Relaxed surfaces of Ni2GeO4 (Fd-3m)

Miller indices refer to the conventional cell with roughly a = 8.2 Å. A slab's termination, or an adsorbate's site, needn't be the most stable one. Unless it was free, the lattice is the bulk crystal's, which may come from another functional.

A (100) slab (8 Ge, 16 Ni and 32 O atoms), relaxed in r2SCAN:
56
Lattice="8.2242 0 0 0 8.2242 0 0 0 22.1946" pbc="T T F"
Ge 3.084 5.14 6.905
O 4.094 0.072 8.026
O 2.074 1.984 8.026
O 4.114 4.11 8.025
O 8.152 4.13 8.026
O 6.24 6.15 8.026
O 2.054 6.17 8.025
Ni 4.07 2.06 8.11
O 5.912 2.312 8.097
Ni 6.164 4.155 8.11
Ni 0.004 6.126 8.11
O 0.256 7.968 8.097
Ni 2.099 8.22 8.11
Ge 0.989 3.045 8.993
Ge 5.179 7.235 8.993
O 6.199 0.03 10.041
O 8.194 2.026 10.041
Ni 6.151 2.073 10.034
O 2.031 4.087 10.038
O 4.137 6.193 10.038
Ni 0.017 8.207 10.034
O 4.084 2.097 10.101
Ni 4.085 4.14 10.091
O 6.127 4.141 10.101
O 0.041 6.14 10.101
Ni 2.083 6.141 10.091
O 2.085 8.184 10.101
Ge 3.084 1.028 11.097
Ge 7.196 5.14 11.097
O 4.153 0.029 12.094
Ni 6.196 0.027 12.104
O 2.015 2.027 12.094
Ni 8.197 2.029 12.104
O 8.196 4.071 12.094
O 6.197 6.209 12.094
O 6.143 2.081 12.157
Ni 2.039 4.095 12.161
O 4.082 4.143 12.154
O 2.086 6.138 12.154
Ni 4.129 6.185 12.161
O 0.025 8.199 12.157
Ge 5.101 3.123 13.202
Ge 1.067 7.157 13.202
Ni 4.116 0.043 14.085
Ni 2.052 2.014 14.085
O 1.8 3.856 14.098
Ni 8.182 4.108 14.085
Ni 6.211 6.172 14.085
O 4.368 6.424 14.098
O 2.128 0.018 14.169
O 4.04 2.038 14.169
O 0.002 2.058 14.17
O 6.186 4.184 14.169
O 8.206 6.096 14.169
O 6.166 8.222 14.17
Ge 7.196 1.028 15.29

A (100) slab with OH added as an adsorbate (8 Ge, 1 H, 16 Ni and 33 O atoms, net moment 1 μB), relaxed in r2SCAN with the first 29 atoms held:
58
Lattice="8.2242 0 0 0 8.2242 0 0 0 22.1946" pbc="T T F"
Ge 3.084 5.14 5.655
O 4.094 0.072 6.776
O 2.074 1.984 6.776
O 5.912 2.312 6.847
O 4.114 4.11 6.775
O 8.152 4.13 6.776
O 6.24 6.15 6.776
O 2.054 6.17 6.775
O 0.256 7.968 6.847
Ni 4.07 2.06 6.86
Ni 6.164 4.155 6.86
Ni 0.004 6.126 6.86
Ni 2.099 8.22 6.86
Ge 0.989 3.045 7.743
Ge 5.179 7.235 7.743
O 6.199 0.03 8.791
O 8.194 2.026 8.791
Ni 6.151 2.073 8.784
O 2.031 4.087 8.788
Ni 4.085 4.14 8.841
Ni 2.083 6.141 8.841
O 4.137 6.193 8.788
Ni 0.017 8.207 8.784
O 4.084 2.097 8.851
O 6.127 4.141 8.851
O 0.041 6.14 8.851
O 2.085 8.184 8.851
Ge 3.084 1.028 9.847
Ge 7.196 5.14 9.847
Ni 6.185 0.029 10.849
Ni 8.192 2.024 10.839
O 6.178 2.098 10.794
O 8.212 4.072 10.826
O 6.188 6.21 10.824
O 4.145 0.037 10.86
O 2.036 1.995 10.937
Ni 2.044 4.055 10.933
O 4.091 4.096 10.942
O 2.086 6.104 10.921
Ni 4.13 6.175 10.917
O 0.012 8.189 10.884
Ge 5.254 3.165 11.907
Ge 1.037 7.15 11.934
Ni 8.156 4.078 12.822
Ni 6.246 6.216 12.826
O 4.432 6.322 12.849
Ni 1.821 1.908 12.941
O 7.959 2.199 12.852
O 1.721 3.758 12.875
O 6.279 4.316 12.852
O 8.201 6.045 12.885
O 6.183 8.093 12.886
O 2.072 8.223 12.894
Ni 4.09 8.222 12.868
O 4.799 2.013 13.157
Ge 6.561 1.349 14.007
O 2.018 1.897 14.703
H 2.169 2.82 14.947

A (100) slab with OH added as an adsorbate (8 Ge, 1 H, 16 Ni and 33 O atoms, net moment 1 μB), relaxed in r2SCAN with the first 29 atoms held:
58
Lattice="8.2242 0 0 0 8.2242 0 0 0 22.1946" pbc="T T F"
Ge 3.084 5.14 5.655
O 4.094 0.072 6.776
O 2.074 1.984 6.776
O 5.912 2.312 6.847
O 4.114 4.11 6.775
O 8.152 4.13 6.776
O 6.24 6.15 6.776
O 2.054 6.17 6.775
O 0.256 7.968 6.847
Ni 4.07 2.06 6.86
Ni 6.164 4.155 6.86
Ni 0.004 6.126 6.86
Ni 2.099 8.22 6.86
Ge 0.989 3.045 7.743
Ge 5.179 7.235 7.743
O 6.199 0.03 8.791
O 8.194 2.026 8.791
Ni 6.151 2.073 8.784
O 2.031 4.087 8.788
Ni 4.085 4.14 8.841
Ni 2.083 6.141 8.841
O 4.137 6.193 8.788
Ni 0.017 8.207 8.784
O 4.084 2.097 8.851
O 6.127 4.141 8.851
O 0.041 6.14 8.851
O 2.085 8.184 8.851
Ge 3.084 1.028 9.847
Ge 7.196 5.14 9.847
O 4.151 0.027 10.844
O 2.019 2.03 10.841
Ni 8.211 2.026 10.847
O 8.201 4.061 10.827
O 6.194 6.206 10.841
Ni 6.191 0.014 10.855
O 6.159 2.063 10.9
Ni 2.046 4.096 10.902
O 4.091 4.134 10.912
O 2.094 6.138 10.891
Ni 4.133 6.18 10.912
O 0.022 8.197 10.942
Ge 5.121 3.106 11.948
Ge 1.074 7.134 11.959
Ni 4.112 0.043 12.84
Ni 2.062 2.042 12.837
O 1.763 3.928 12.836
Ni 8.179 4.104 12.82
Ni 6.21 6.172 12.842
O 4.342 6.439 12.846
O 4.062 2.027 12.909
O 0.012 2.157 12.932
O 6.213 4.175 12.896
O 8.207 6.039 12.875
O 2.13 8.219 12.939
O 6.089 8.203 12.953
Ge 7.072 1.17 13.961
H 0.797 0.085 14.591
O 8.115 0.128 14.939

A (100) slab with OH added as an adsorbate (8 Ge, 1 H, 16 Ni and 33 O atoms, net moment 3.2 μB), relaxed in r2SCAN with the first 29 atoms held:
58
Lattice="8.2242 0 0 0 8.2242 0 0 0 22.1946" pbc="T T F"
Ge 3.084 5.14 5.655
O 4.094 0.072 6.776
O 2.074 1.984 6.776
O 5.912 2.312 6.847
O 4.114 4.11 6.775
O 8.152 4.13 6.776
O 6.24 6.15 6.776
O 2.054 6.17 6.775
O 0.256 7.968 6.847
Ni 4.07 2.06 6.86
Ni 6.164 4.155 6.86
Ni 0.004 6.126 6.86
Ni 2.099 8.22 6.86
Ge 0.989 3.045 7.743
Ge 5.179 7.235 7.743
O 6.199 0.03 8.791
O 8.194 2.026 8.791
Ni 6.151 2.073 8.784
O 2.031 4.087 8.788
Ni 4.085 4.14 8.841
Ni 2.083 6.141 8.841
O 4.137 6.193 8.788
Ni 0.017 8.207 8.784
O 4.084 2.097 8.851
O 6.127 4.141 8.851
O 0.041 6.14 8.851
O 2.085 8.184 8.851
Ge 3.084 1.028 9.847
Ge 7.196 5.14 9.847
O 8.152 0.187 10.609
Ni 0.099 2.121 10.757
O 2.183 6.184 10.841
O 6.207 6.241 10.841
O 4.175 0.067 10.862
Ni 6.266 0.062 10.888
O 2.093 1.988 10.921
O 6.25 2.107 10.862
Ni 4.172 6.213 10.898
O 8.108 4.096 10.951
O 4.016 4.004 11.072
Ge 5.266 3.086 11.965
Ni 2.446 3.432 12.016
Ge 1.447 6.279 12.409
Ni 3.623 0.161 12.747
Ni 6.33 6.241 12.849
O 4.501 6.618 12.869
O 6.799 8.083 12.935
Ni 7.866 3.737 12.974
O 6.034 4.335 12.964
O 1.767 7.906 13.047
Ni 0.341 1 13.118
O 4.645 1.842 13.106
O 1.265 2.732 13.119
O 8.149 5.705 13.072
O 2.518 4.986 13.198
H 3.425 5.429 13.218
O 7.312 2.125 13.825
Ge 5.941 0.963 14.283

A (100) slab with H2O added as an adsorbate (4 Ge, 2 H, 8 Ni and 17 O atoms), relaxed in r2SCAN+U with the first 10 atoms held:
31
Lattice="5.826 0 0 0 5.826 0 0 0 22.2193" pbc="T T F"
O 1.561 4.205 5.638
O 1.441 1.586 5.681
Ni 2.2 0.005 5.873
Ge 1.516 2.912 6.749
O 2.933 0.001 7.765
O 0.012 2.927 7.79
O 3.038 2.908 7.777
O 0.006 0 7.858
Ni 4.453 1.426 7.86
Ni 4.441 4.407 7.864
Ge 1.467 0.014 8.829
O 1.507 4.365 9.834
O 1.508 1.462 9.868
O 4.418 1.463 9.884
Ni 0.057 2.907 9.876
Ni 2.964 2.91 9.861
O 4.424 4.355 9.877
Ge 4.376 5.819 10.887
Ni 1.53 4.416 11.842
O 0.02 5.814 11.932
O 2.934 5.811 11.863
Ni 1.542 1.429 11.953
O 0.103 2.913 11.982
O 2.935 2.964 11.961
Ge 4.422 2.944 12.998
Ni 5.31 0.028 13.839
O 4.219 1.528 14
O 1.644 1.217 14.061
H 2.68 1.219 14.12
O 4.556 4.228 14.135
H 1.363 1.998 14.555

A (100) slab with H2O added as an adsorbate (4 Ge, 2 H, 8 Ni and 17 O atoms, net moment 2 μB), relaxed in r2SCAN+U with the first 10 atoms held:
31
Lattice="5.826 0 0 0 5.826 0 0 0 22.2193" pbc="T T F"
O 1.561 4.205 5.638
O 1.441 1.586 5.681
Ni 2.2 0.005 5.873
Ge 1.516 2.912 6.749
O 2.933 0.001 7.765
O 0.012 2.927 7.79
O 3.038 2.908 7.777
O 0.006 0 7.858
Ni 4.453 1.426 7.86
Ni 4.441 4.407 7.864
Ge 1.467 0.016 8.83
O 1.511 4.365 9.835
O 1.508 1.466 9.865
O 4.419 1.464 9.885
Ni 0.058 2.911 9.869
Ni 2.96 2.908 9.857
O 4.415 4.356 9.879
Ge 4.36 5.822 10.89
O 2.933 0.003 11.872
Ni 1.531 4.424 11.852
O 0.028 5.793 11.899
Ni 1.528 1.436 11.971
O 0.087 2.924 11.962
O 2.925 2.962 11.971
Ge 4.421 3.026 12.957
Ni 5.721 5.722 13.79
O 1.326 1.076 13.956
H 3.417 1.187 13.962
O 4.299 1.599 14.032
O 4.532 4.406 13.987
H 1.066 1.842 14.479

A (100) slab with H2O added as an adsorbate (4 Ge, 2 H, 8 Ni and 17 O atoms), relaxed in r2SCAN+U with the first 10 atoms held:
31
Lattice="5.826 0 0 0 5.826 0 0 0 22.2193" pbc="T T F"
O 1.561 4.205 5.638
O 1.441 1.586 5.681
Ni 2.2 0.005 5.873
Ge 1.516 2.912 6.749
O 2.933 0.001 7.765
O 0.012 2.927 7.79
O 3.038 2.908 7.777
O 0.006 0 7.858
Ni 4.453 1.426 7.86
Ni 4.441 4.407 7.864
Ge 1.467 0.018 8.83
O 1.511 4.363 9.83
O 1.514 1.461 9.875
O 4.416 1.466 9.882
Ni 0.059 2.904 9.869
Ni 2.961 2.905 9.859
O 4.414 4.35 9.874
Ge 4.377 5.819 10.882
Ni 1.536 4.424 11.832
O 0.022 5.798 11.899
O 2.949 5.812 11.878
Ni 1.528 1.423 11.995
O 0.093 2.924 11.966
O 2.935 2.968 11.989
Ge 4.435 3.037 12.968
Ni 5.56 0.027 13.883
H 3.352 1.174 13.921
O 1.382 1.096 13.998
O 4.272 1.518 13.951
O 4.609 4.266 14.14
H 1.253 1.878 14.544

A (100) slab with NH3 added as an adsorbate (4 Ge, 3 H, 1 N, 8 Ni and 16 O atoms), relaxed in r2SCAN+U with the first 10 atoms held:
32
Lattice="5.826 0 0 0 5.826 0 0 0 22.2193" pbc="T T F"
O 1.561 4.205 5.638
O 1.441 1.586 5.681
Ni 2.2 0.005 5.873
Ge 1.516 2.912 6.749
O 2.933 0.001 7.765
O 0.012 2.927 7.79
O 3.038 2.908 7.777
O 0.006 0 7.858
Ni 4.453 1.426 7.86
Ni 4.441 4.407 7.864
Ge 1.467 0.004 8.821
O 1.509 1.472 9.832
O 1.513 4.362 9.832
O 4.423 1.464 9.889
Ni 0.053 2.919 9.878
Ni 2.974 2.913 9.864
O 4.42 4.365 9.889
Ge 4.38 0.002 10.911
Ni 1.547 4.397 11.848
O 2.914 0.004 11.86
Ni 1.526 1.426 11.85
O 0.053 5.822 11.906
O 0.123 2.916 11.994
O 2.925 2.915 11.976
Ge 4.429 2.922 13.034
Ni 5.489 5.824 13.875
O 4.378 1.526 14.034
O 4.404 4.322 14.037
H 2.464 0.798 14.155
N 1.584 0.56 14.645
H 1.87 5.592 15.214
H 1.423 1.327 15.292

A (100) slab with NH3 added as an adsorbate (4 Ge, 3 H, 1 N, 8 Ni and 16 O atoms, net moment 2 μB), relaxed in r2SCAN+U with the first 10 atoms held:
32
Lattice="5.826 0 0 0 5.826 0 0 0 22.2193" pbc="T T F"
O 1.561 4.205 5.638
O 1.441 1.586 5.681
Ni 2.2 0.005 5.873
Ge 1.516 2.912 6.749
O 2.933 0.001 7.765
O 0.012 2.927 7.79
O 3.038 2.908 7.777
O 0.006 0 7.858
Ni 4.453 1.426 7.86
Ni 4.441 4.407 7.864
Ge 1.467 0.021 8.833
O 1.514 4.375 9.843
O 1.508 1.457 9.884
O 4.418 1.458 9.887
Ni 0.062 2.909 9.868
Ni 2.953 2.903 9.857
O 4.41 4.357 9.876
Ge 4.372 5.815 10.888
O 2.968 0.016 11.926
O 0.081 2.94 11.936
O 2.916 2.98 11.939
Ni 1.526 4.437 11.858
O 0.019 5.788 11.925
Ni 1.512 1.449 12.037
Ge 4.409 2.999 12.929
H 3.659 0.901 13.373
Ni 5.743 5.625 13.831
O 4.233 1.507 13.891
N 1.253 1.089 14.015
O 4.522 4.319 14.026
H 2.061 0.748 14.528
H 0.892 1.867 14.561

A (100) slab with NH3 added as an adsorbate (4 Ge, 3 H, 1 N, 8 Ni and 16 O atoms, net moment 2 μB), relaxed in r2SCAN+U with the first 10 atoms held:
32
Lattice="5.826 0 0 0 5.826 0 0 0 22.2193" pbc="T T F"
O 1.561 4.205 5.638
O 1.441 1.586 5.681
Ni 2.2 0.005 5.873
Ge 1.516 2.912 6.749
O 2.933 0.001 7.765
O 0.012 2.927 7.79
O 3.038 2.908 7.777
O 0.006 0 7.858
Ni 4.453 1.426 7.86
Ni 4.441 4.407 7.864
Ge 1.468 5.803 8.811
O 1.52 4.315 9.716
O 1.509 1.442 9.852
Ni 0.079 2.914 9.874
Ni 2.955 2.911 9.861
O 4.43 4.328 9.906
O 4.421 1.433 9.971
Ge 4.38 5.766 10.943
Ni 1.549 1.379 11.851
O 2.87 5.718 11.879
O 0.171 2.937 12.036
O 2.868 2.952 12.008
Ni 1.525 4.329 11.996
O 0.101 5.722 11.951
Ge 4.421 2.951 13.048
Ni 5.495 0.023 13.923
O 4.357 1.488 13.94
O 4.392 4.306 14.092
H 2.323 5.186 14.324
N 1.423 5.173 14.822
H 1.249 4.197 15.048
H 1.599 5.644 15.705

A (100) slab with NH3 added as an adsorbate (4 Ge, 3 H, 1 N, 8 Ni and 16 O atoms), relaxed in r2SCAN+U with the first 10 atoms held:
32
Lattice="5.826 0 0 0 5.826 0 0 0 22.2193" pbc="T T F"
O 1.561 4.205 5.638
O 1.441 1.586 5.681
Ni 2.2 0.005 5.873
Ge 1.516 2.912 6.749
O 2.933 0.001 7.765
O 0.012 2.927 7.79
O 3.038 2.908 7.777
O 0.006 0 7.858
Ni 4.453 1.426 7.86
Ni 4.441 4.407 7.864
Ge 1.468 0.024 8.832
O 1.517 4.371 9.835
O 1.514 1.454 9.891
O 4.416 1.459 9.884
Ni 0.065 2.903 9.867
Ni 2.955 2.899 9.861
O 4.407 4.348 9.871
Ge 4.395 5.811 10.877
Ni 1.535 4.435 11.836
O 2.983 0.005 11.931
O 0.096 2.943 11.939
O 0.02 5.779 11.909
O 2.933 2.984 11.967
Ni 1.502 1.438 12.069
Ge 4.436 3.015 12.944
H 3.601 0.902 13.244
O 4.245 1.425 13.788
Ni 5.586 5.784 13.94
N 1.276 1.165 14.087
O 4.608 4.198 14.162
H 2.088 0.822 14.588
H 1.021 2.018 14.579

A (100) slab (4 Ge, 8 Ni and 16 O atoms), relaxed in r2SCAN+U with the first 10 atoms held:
28
Lattice="5.826 0 0 0 5.826 0 0 0 22.2193" pbc="T T F"
O 1.561 4.205 5.638
O 1.441 1.586 5.681
Ni 2.2 0.005 5.873
Ge 1.516 2.912 6.749
O 2.933 0.001 7.765
O 0.012 2.927 7.79
O 3.038 2.908 7.777
O 0.006 0 7.858
Ni 4.453 1.426 7.86
Ni 4.441 4.407 7.864
Ge 1.467 0.002 8.823
O 1.51 1.462 9.844
O 1.511 4.368 9.844
O 4.422 1.464 9.886
Ni 0.059 2.915 9.873
Ni 2.97 2.916 9.862
O 4.423 4.367 9.888
Ge 4.382 0.003 10.905
O 2.925 0 11.878
Ni 1.545 1.425 11.871
Ni 1.534 4.405 11.87
O 0.025 0.003 11.956
O 0.134 2.907 11.951
O 2.934 2.925 11.952
Ge 4.442 2.911 12.984
Ni 5.133 0.009 13.853
O 4.379 1.59 14.059
O 4.501 4.208 14.089
